Relaxed crystal structures

FeSnN2 (Pna21), relaxed in r2SCAN:
{"group": "Pna2_1", "cell": {"a": 5.776, "b": 6.831, "c": 5.498}, "sites": [["Fe", "4a", 0.0821, 0.6233, 0], ["Sn", "4a", 0.0908, 0.1232, 0.0004], ["N", "4a", 0.0795, 0.1284, 0.3825], ["N", "4a", 0.0698, 0.6225, 0.3741]]}

Ir2FeGa (P42/mmc), relaxed in r2SCAN:
{"group": "P4_2/mmc", "cell": {"a": 6.008, "c": 6.044}, "sites": [["Fe", "2a", 0, 0, 0], ["Fe", "2c", 0, 0.5, 0], ["Ga", "2b", 0.5, 0.5, 0], ["Ga", "2d", 0, 0.5, 0.5], ["Ir", "8n", 0.2505, 0.2505, 0.25]]}

Ir2FeGa (Cmcm), relaxed in r2SCAN:
{"group": "Cmcm", "cell": {"a": 12.027, "b": 8.515, "c": 4.257}, "sites": [["Fe", "8g", 0.1227, 0.1205, 0.25], ["Ga", "8g", 0.3732, 0.1288, 0.25], ["Ir", "4c", 0, 0.3775, 0.25], ["Ir", "4c", 0, 0.873, 0.25], ["Ir", "8g", 0.2487, 0.3744, 0.25]]}

Rh2FeGa (Cmcm), relaxed in r2SCAN:
{"group": "Cmcm", "cell": {"a": 11.877, "b": 8.543, "c": 4.237}, "sites": [["Fe", "8g", 0.121, 0.1225, 0.25], ["Ga", "8g", 0.3715, 0.1274, 0.25], ["Rh", "4c", 0, 0.3795, 0.25], ["Rh", "4c", 0, 0.8653, 0.25], ["Rh", "8g", 0.2508, 0.3751, 0.25]]}

Ir2FeGa (P4/mcc), relaxed in r2SCAN:
{"group": "P4/mcc", "cell": {"a": 11.993, "c": 6.065}, "sites": [["Fe", "8m", 0.1246, 0.122, 0], ["Fe", "8m", 0.3719, 0.1248, 0], ["Ga", "8m", 0.1228, 0.3743, 0], ["Ga", "8m", 0.3745, 0.3725, 0], ["Ir", "2a", 0, 0, 0.25], ["Ir", "2c", 0.5, 0.5, 0.25], ["Ir", "4f", 0, 0.5, 0.25], ["Ir", "8j", 0.2499, 0.2499, 0.25], ["Ir", "8k", 0.25, 0, 0.25], ["Ir", "8l", 0.2501, 0.5, 0.25]]}

Fe3Ir4Ga (P42/mmc), relaxed in r2SCAN:
{"group": "P4_2/mmc", "cell": {"a": 11.972, "c": 6.031}, "sites": [["Ga", "2a", 0, 0, 0], ["Ga", "2c", 0, 0.5, 0], ["Ga", "4j", 0.2519, 0, 0], ["Fe", "2b", 0.5, 0.5, 0], ["Fe", "2d", 0, 0.5, 0.5], ["Fe", "4l", 0.2503, 0, 0.5], ["Fe", "4k", 0.2504, 0.5, 0.5], ["Fe", "4m", 0.2526, 0.5, 0], ["Fe", "8q", 0.2505, 0.2529, 0], ["Ir", "8n", 0.125, 0.125, 0.25], ["Ir", "8n", 0.3755, 0.3755, 0.25], ["Ir", "16r", 0.1249, 0.3754, 0.2502]]}

Fe3Rh4Ga (P42/mmc), relaxed in r2SCAN:
{"group": "P4_2/mmc", "cell": {"a": 11.975, "c": 5.979}, "sites": [["Ga", "2a", 0, 0, 0], ["Ga", "2c", 0, 0.5, 0], ["Ga", "4j", 0.2519, 0, 0], ["Fe", "2b", 0.5, 0.5, 0], ["Fe", "2d", 0, 0.5, 0.5], ["Fe", "4l", 0.2503, 0, 0.5], ["Fe", "4k", 0.2513, 0.5, 0.5], ["Fe", "4m", 0.251, 0.5, 0], ["Fe", "8q", 0.2501, 0.2493, 0], ["Rh", "8n", 0.1246, 0.1246, 0.25], ["Rh", "8n", 0.3748, 0.3748, 0.25], ["Rh", "16r", 0.1254, 0.3755, 0.2495]]}

Fe3Ir4Ga (Im-3m), relaxed in r2SCAN:
{"group": "Im-3m", "cell": {"a": 5.998}, "sites": [["Ga", "2a", 0, 0, 0], ["Fe", "6b", 0, 0.5, 0.5], ["Ir", "8c", 0.25, 0.25, 0.25]]}

Fe3Ir4Ga (P4/mmm), relaxed in r2SCAN:
{"group": "P4/mmm", "cell": {"a": 4.225, "c": 6.063}, "sites": [["Fe", "1a", 0, 0, 0], ["Fe", "1b", 0, 0, 0.5], ["Fe", "1c", 0.5, 0.5, 0], ["Ir", "4i", 0, 0.5, 0.2508], ["Ga", "1d", 0.5, 0.5, 0.5]]}
